Relaxed surfaces of Gd2Hf2O7 (Fd-3m)

Miller indices refer to the conventional cell with roughly a = 10.5 Å. A slab's termination, or an adsorbate's site, needn't be the most stable one. Unless it was free, the lattice is the bulk crystal's, which may come from another functional.

A (331) slab (20 Gd, 20 Hf and 70 O atoms), relaxed in r2SCAN with the first 44 atoms held:
110
Lattice="7.4494 0 0 3.7247 16.2356 0 0 0 27.3705" pbc="T T F"
O 1.862 1.737 11.409
Hf 3.725 0.855 11.617
Hf 7.449 0.855 11.617
Gd 5.587 8.972 11.617
Hf 9.312 8.972 11.617
O 9.312 16.207 11.826
O 3.435 7.757 12.202
O 7.739 7.757 12.202
O 5.587 13.644 12.43
O 9.312 13.245 12.524
O 4.014 2.497 12.846
O 7.16 2.497 12.846
Gd 1.862 3.845 12.826
Hf 5.587 3.845 12.826
O 4.014 5.194 12.806
O 7.16 5.194 12.806
Gd 3.725 11.963 12.826
Gd 7.449 11.963 12.826
O 5.587 10.681 13.128
O 9.312 10.282 13.222
O 4.014 16.169 13.45
O 7.16 16.169 13.45
O 5.587 7.719 13.826
Hf 3.725 6.836 14.034
Hf 7.449 6.836 14.034
Hf 5.587 14.954 14.034
Gd 9.312 14.954 14.034
O 1.862 5.953 14.242
O 4.014 13.739 14.619
O 7.16 13.739 14.619
O 5.587 3.39 14.847
O 1.862 2.991 14.941
Gd 3.725 1.709 15.243
Gd 7.449 1.709 15.243
Gd 5.587 9.827 15.243
Hf 9.312 9.827 15.243
O 3.435 11.175 15.223
O 7.739 11.175 15.223
O 3.435 8.479 15.263
O 7.739 8.479 15.263
O 5.587 0.427 15.545
O 1.862 0.028 15.639
O 4.014 5.915 15.867
O 7.16 5.915 15.867
O 1.863 1.21 7.837
O 7.897 9.547 7.931
O 3.265 9.551 7.93
O 3.633 6.96 8.012
O 7.538 6.959 8.011
Gd 5.591 8.207 8.017
Hf 1.862 7.997 8.061
O 5.587 14.566 8.39
O 9.312 15.215 8.379
Gd 3.895 16.097 8.366
Gd 7.279 16.096 8.366
O 3.873 4.112 8.711
O 7.304 4.111 8.711
O 5.585 10.655 8.873
O 9.31 12.025 8.884
Gd 1.865 2.981 9.192
Hf 5.588 3.21 9.245
Hf 3.618 11.05 9.174
Hf 7.554 11.049 9.174
O 4.177 1.649 9.712
O 6.996 1.648 9.712
O 5.587 7.429 10.026
O 1.861 7.647 9.975
Gd 3.716 5.944 10.185
Gd 7.462 5.943 10.183
Gd 9.311 14.042 10.344
O 3.946 12.714 10.415
O 7.226 12.714 10.416
Hf 5.586 13.952 10.379
O 4.087 15.394 10.478
O 7.088 15.394 10.478
O 1.864 4.753 10.699
O 5.588 4.407 10.76
O 3.489 10.116 10.905
O 7.684 10.116 10.905
O 9.312 13.743 16.267
Gd 1.862 4.764 16.564
Hf 5.587 4.813 16.605
Hf 3.725 12.786 16.573
Hf 7.45 12.786 16.573
O 5.587 11.911 16.751
O 3.959 3.487 17.095
O 7.215 3.487 17.095
O 9.312 9.299 17.224
O 5.586 9.026 17.259
O 3.74 0.874 17.453
O 7.434 0.874 17.453
Gd 9.311 15.621 17.478
Gd 3.739 7.657 17.633
Gd 7.434 7.659 17.633
O 4.102 14.525 17.64
O 7.072 14.525 17.64
Hf 5.587 15.895 17.646
O 1.862 6.522 17.826
O 5.587 6.203 18.054
O 3.269 11.76 18.223
O 7.915 11.764 18.221
Hf 3.589 2.389 18.703
Hf 7.585 2.389 18.703
O 1.862 3.535 18.737
Gd 5.58 10.556 18.738
Hf 9.31 10.337 18.835
O 1.862 1.046 19.201
O 5.587 2.314 19.323
O 3.632 9.349 19.31
O 7.541 9.352 19.309

A (211) slab (20 Gd, 20 Hf and 70 O atoms), relaxed in r2SCAN with the first 38 atoms held:
110
Lattice="7.4494 0 0 0 18.2472 0 0 0 26.1323" pbc="T T F"
O 1.862 5.086 11.25
O 1.862 9.647 11.25
O 4.014 11.168 11.824
O 7.16 11.168 11.824
O 4.014 15.73 11.824
O 7.16 15.73 11.824
Gd 0 0 11.991
Gd 3.725 0 11.991
Hf 0 9.124 11.991
Hf 3.725 9.124 11.991
O 0.29 2.518 12.158
O 3.435 2.518 12.158
O 0.29 7.079 12.158
O 3.435 7.079 12.158
O 5.587 8.6 12.732
O 5.587 13.162 12.732
Hf 1.862 6.082 13.066
Gd 5.587 6.082 13.066
O 1.862 12.925 13.066
Gd 1.862 15.206 13.066
Hf 5.587 15.206 13.066
O 1.862 17.487 13.066
O 5.587 3.565 13.401
O 5.587 17.25 13.401
O 0.29 5.086 13.974
O 3.435 5.086 13.974
O 0.29 9.647 13.974
O 3.435 9.647 13.974
Hf 0 3.041 14.141
Hf 3.725 3.041 14.141
Gd 0 12.165 14.141
Gd 3.725 12.165 14.141
O 4.014 0.997 14.309
O 7.16 0.997 14.309
O 4.014 14.682 14.309
O 7.16 14.682 14.309
O 1.862 2.518 14.882
O 1.862 7.079 14.882
O 3.66 0.143 7.608
O 0.848 1.165 7.639
O 6.22 10.172 7.631
O 0.151 14.33 7.721
Hf 7.326 2.72 7.815
Gd 7.339 12.288 7.871
O 5.66 6.729 8.488
O 2.128 15.937 8.596
O 5.797 2.143 8.663
Hf 5.68 8.677 8.717
O 1.63 11.282 8.73
Hf 2.106 17.982 8.703
O 1.938 6.931 8.94
Gd 5.433 17.991 8.857
Gd 1.878 9.171 9.093
O 5.509 15.657 9.183
O 0.538 3.763 9.306
Hf 0.168 15.276 9.484
O 0.148 17.357 9.542
O 3.577 3.705 9.761
Gd 3.709 5.891 9.889
O 7.201 8.589 9.944
O 4.081 8.915 9.86
O 7.062 13.025 9.92
Hf 3.631 15.275 9.867
Gd 0.125 6.082 9.968
O 4.05 13.217 10.033
O 3.607 17.41 10
O 1.884 1.03 10.425
O 1.787 14.517 10.703
Hf 1.957 2.984 10.791
Gd 1.914 12.316 10.824
Gd 5.456 2.974 10.925
O 5.588 0.767 11.021
O 5.675 5.289 10.979
Hf 5.54 12.294 11.044
O 5.588 11.398 15.112
Hf 5.54 18.118 15.088
O 5.675 6.875 15.153
Gd 5.456 9.191 15.207
Hf 1.957 9.181 15.341
Gd 1.914 18.095 15.309
O 1.787 15.895 15.429
O 1.884 11.135 15.708
O 3.607 13.002 16.133
O 4.051 17.195 16.099
O 7.201 3.576 16.188
Gd 0.124 6.082 16.165
Gd 3.709 6.274 16.243
O 7.063 17.387 16.212
O 4.081 3.25 16.272
Hf 3.631 15.137 16.265
O 3.577 8.46 16.372
O 0.148 13.054 16.589
Hf 0.169 15.135 16.648
O 0.538 8.402 16.826
O 5.51 14.755 16.949
Gd 1.878 2.994 17.039
O 1.938 5.234 17.192
Gd 5.433 12.421 17.276
O 1.629 0.883 17.402
Hf 5.68 3.488 17.415
Hf 2.106 12.43 17.429
O 5.797 10.021 17.47
O 2.128 14.475 17.536
O 5.661 5.436 17.644
Hf 7.326 9.445 18.318
Gd 7.338 18.124 18.261
O 0.151 16.082 18.411
O 6.218 1.993 18.5
O 0.847 11.001 18.493
O 3.66 12.021 18.524

A (110) slab (12 Gd, 12 Hf and 42 O atoms), relaxed in r2SCAN with the first 22 atoms held:
66
Lattice="7.4494 0 0 0 10.535 0 0 0 24.9815" pbc="T T F"
O 4.014 1.317 11.415
O 7.16 1.317 11.415
O 0.29 9.218 11.415
O 3.435 9.218 11.415
Gd 1.862 2.634 11.704
Hf 5.587 2.634 11.704
Hf 1.862 7.901 11.704
Gd 5.587 7.901 11.704
O 4.014 3.951 11.994
O 7.16 3.951 11.994
O 0.29 6.584 11.994
O 3.435 6.584 11.994
Gd 0 0 13.567
Gd 3.725 0 13.567
O 1.862 1.317 13.567
O 5.587 1.727 13.567
O 1.862 4.36 13.567
Hf 0 5.268 13.567
Hf 3.725 5.268 13.567
O 5.587 6.175 13.567
O 1.862 8.808 13.567
O 5.587 9.218 13.567
O 3.807 3.827 7.759
O 7.37 3.827 7.758
O 0.082 6.707 7.758
O 3.645 6.709 7.759
Gd 1.863 2.578 8.13
Hf 5.588 2.821 8.06
Hf 1.863 7.714 8.06
Gd 5.591 7.957 8.13
O 4.203 1.333 8.34
O 6.976 1.334 8.34
O 0.474 9.2 8.34
O 3.248 9.203 8.34
Gd 0.001 5.267 9.527
Gd 3.726 5.268 9.528
Hf 0.001 0 9.722
Hf 3.725 0 9.722
O 1.862 0.988 9.822
O 5.588 3.642 9.834
O 1.863 6.893 9.834
O 5.587 9.547 9.822
O 1.864 3.913 9.861
O 5.589 6.622 9.861
O 4.038 3.942 15.146
O 7.135 3.942 15.146
O 0.313 6.593 15.146
O 3.41 6.593 15.146
Gd 1.862 2.83 15.298
Gd 5.587 7.705 15.298
Hf 5.587 2.697 15.594
Hf 1.862 7.838 15.595
O 3.866 1.378 15.92
O 7.308 1.379 15.921
O 0.141 9.157 15.921
O 3.583 9.155 15.922
O 1.862 3.988 17.144
Gd -0.001 5.268 17.084
Gd 3.724 5.267 17.084
O 5.587 6.547 17.144
Hf 0 0 17.26
Hf 3.725 0 17.26
O 5.586 3.676 17.327
O 1.861 6.858 17.327
O 1.862 0.124 17.974
O 5.587 10.411 17.975

A (111) slab (16 Gd, 16 Hf and 56 O atoms), relaxed in r2SCAN with the first 38 atoms held:
88
Lattice="7.4494 0 0 0 12.9027 0 0 0 27.5448" pbc="T T F"
Gd 1.862 1.075 11.728
Hf 5.587 1.075 11.728
Hf 0 4.301 11.728
Hf 3.725 4.301 11.728
Hf 1.862 7.527 11.728
Gd 5.587 7.527 11.728
Hf 0 10.752 11.728
Hf 3.725 10.752 11.728
O 1.862 3.56 12.252
O 0.29 6.284 12.252
O 3.435 6.284 12.252
O 5.587 10.012 12.252
O 4.014 12.735 12.252
O 7.16 12.735 12.252
O 5.587 1.41 13.772
O 4.014 4.134 13.772
O 7.16 4.134 13.772
O 1.862 7.861 13.772
O 0.29 10.585 13.772
O 3.435 10.585 13.772
O 1.862 1.075 14.009
O 5.587 7.527 14.009
Gd 0 0 14.769
Gd 3.725 0 14.769
Gd 1.862 3.226 14.769
Hf 5.587 3.226 14.769
Gd 0 6.451 14.769
Gd 3.725 6.451 14.769
Hf 1.862 9.677 14.769
Gd 5.587 9.677 14.769
O 1.862 5.376 15.53
O 5.587 11.828 15.53
O 4.014 2.318 15.766
O 7.16 2.318 15.766
O 5.587 5.042 15.766
O 0.29 8.769 15.766
O 3.435 8.769 15.766
O 1.862 11.493 15.766
O 5.551 9.827 7.757
O 3.864 12.772 7.772
O 3.645 6.413 7.875
O 5.554 3.196 8.103
O 1.916 9.707 8.138
Hf 5.454 11.705 8.47
Hf 2.024 5.515 8.677
Gd 3.782 8.604 8.69
Gd 3.926 1.891 8.805
Gd 5.404 5.285 8.812
Gd 7.413 8.917 8.841
Gd 2.011 11.797 8.801
Gd 7.337 2.206 8.909
O 1.838 1.162 9.456
O 0.411 4.47 9.544
O 5.732 7.473 9.479
O 5.7 0.665 9.615
O 3.333 4.354 9.59
O 1.626 7.158 9.598
O 7.117 11.058 9.621
O 4.094 10.975 9.707
O 4.058 2.317 11.142
O 5.572 4.982 11.109
O 3.425 8.746 11.086
O 1.874 11.487 11.142
O 7.124 2.351 11.173
O 0.334 8.822 11.171
O 1.862 3.114 17.048
O 3.832 6.498 17.038
O 7.342 6.497 17.041
O 0.174 0.096 17.147
O 3.551 0.095 17.144
O 5.587 9.535 17.051
Gd 1.861 5.383 17.72
Gd 5.587 11.845 17.731
Hf 0.046 2.152 17.771
Hf 3.679 2.152 17.771
Hf 5.587 5.495 17.776
Hf 3.831 8.508 17.768
Hf 7.343 8.508 17.768
Hf 1.862 11.741 17.849
O 5.587 1.523 18.271
O 4.097 4.121 18.286
O 7.077 4.121 18.286
O 1.862 7.899 18.267
O 0.324 10.458 18.301
O 3.4 10.458 18.301
O 5.586 7.496 18.647
O 1.863 1.539 18.862
O 1.864 0.183 19.414

A (111) slab (24 Gd, 24 Hf and 84 O atoms), relaxed in r2SCAN with the first 57 atoms held:
132
Lattice="12.9027 0 0 6.4514 11.1741 0 0 0 27.5448" pbc="T T F"
Hf 4.301 0 11.728
Hf 10.752 0 11.728
Gd 1.075 1.862 11.728
Hf 7.527 1.862 11.728
Hf 4.301 3.725 11.728
Hf 10.752 3.725 11.728
Gd 7.527 5.587 11.728
Hf 13.978 5.587 11.728
Hf 4.301 7.449 11.728
Hf 10.752 7.449 11.728
Hf 7.527 9.312 11.728
Gd 13.978 9.312 11.728
O 6.284 0.29 12.252
O 3.56 1.862 12.252
O 6.284 3.435 12.252
O 12.735 4.014 12.252
O 10.012 5.587 12.252
O 12.735 7.16 12.252
O 6.284 7.739 12.252
O 16.463 9.312 12.252
O 6.284 10.884 12.252
O 10.585 0.29 13.772
O 7.861 1.862 13.772
O 10.585 3.435 13.772
O 4.134 4.014 13.772
O 14.313 5.587 13.772
O 4.134 7.16 13.772
O 10.585 7.739 13.772
O 7.861 9.312 13.772
O 10.585 10.884 13.772
O 1.075 1.862 14.009
O 7.527 5.587 14.009
O 13.978 9.312 14.009
Gd 0 0 14.769
Gd 6.451 0 14.769
Gd 3.226 1.862 14.769
Hf 9.677 1.862 14.769
Gd 6.451 3.725 14.769
Gd 12.903 3.725 14.769
Hf 3.226 5.587 14.769
Gd 9.677 5.587 14.769
Gd 6.451 7.449 14.769
Gd 12.903 7.449 14.769
Hf 9.677 9.312 14.769
Gd 16.128 9.312 14.769
O 5.376 1.862 15.53
O 11.828 5.587 15.53
O 5.376 9.312 15.53
O 8.769 0.29 15.766
O 11.493 1.862 15.766
O 8.769 3.435 15.766
O 2.318 4.014 15.766
O 5.042 5.587 15.766
O 15.22 7.16 15.766
O 8.769 7.739 15.766
O 11.493 9.312 15.766
O 8.769 10.884 15.766
O 3.366 1.924 7.751
O 6.328 3.634 7.751
O 12.779 3.815 7.751
O 9.817 5.525 7.751
O 6.434 7.601 7.751
O 6.434 11.021 7.751
O 9.672 1.854 8.063
O 16.124 5.595 8.063
O 9.686 9.311 8.063
Hf 5.211 2.147 8.554
Hf 11.663 5.302 8.554
Hf 5.705 9.312 8.554
Gd 2.206 0.068 8.669
Gd 11.858 1.779 8.669
Gd 8.514 3.71 8.669
Gd 14.966 3.739 8.668
Gd 5.407 5.67 8.669
Gd 8.658 7.381 8.668
Gd 8.7 0.17 8.99
Gd 15.151 7.279 8.991
Gd 11.631 9.311 8.991
O 13.978 9.311 9.111
O 1.075 1.862 9.528
O 7.527 5.587 9.528
O 4.659 0.295 9.564
O 7.093 1.7 9.563
O 13.544 5.749 9.563
O 11.11 7.154 9.563
O 17.28 7.907 9.564
O 17.28 10.717 9.563
O 4.461 3.448 9.701
O 10.912 4.001 9.701
O 7.207 9.312 9.701
O 11.437 1.833 11.112
O 8.772 3.372 11.112
O 15.224 4.078 11.111
O 4.986 5.616 11.112
O 8.823 7.774 11.111
O 8.822 10.85 11.112
O 8.76 0.273 11.202
O 15.211 7.177 11.202
O 11.513 9.312 11.202
O 0.061 0.105 17.059
O 3.104 1.862 17.059
O 12.963 3.619 17.059
O 6.512 3.83 17.059
O 9.555 5.587 17.059
O 6.512 7.344 17.059
O 12.964 7.556 17.057
O 16.005 9.312 17.057
O 12.964 11.067 17.057
Gd 5.375 1.862 17.716
Gd 11.827 5.586 17.716
Gd 5.376 9.311 17.716
Hf 2.096 0.093 17.776
Hf 11.935 1.862 17.776
Hf 2.097 3.632 17.776
Hf 8.548 3.818 17.776
Hf 5.483 5.587 17.776
Hf 8.548 7.356 17.776
Hf 14.999 7.542 17.777
Hf 11.935 9.311 17.777
Hf 15 11.081 17.777
O 10.543 0.36 18.281
O 7.943 1.861 18.281
O 10.544 3.364 18.281
O 4.092 4.086 18.281
O 14.394 5.588 18.281
O 4.092 7.09 18.281
O 10.545 7.81 18.281
O 7.944 9.312 18.281
O 10.545 10.814 18.281
O 1.075 1.862 18.649
O 7.527 5.587 18.649
O 13.978 9.312 18.65
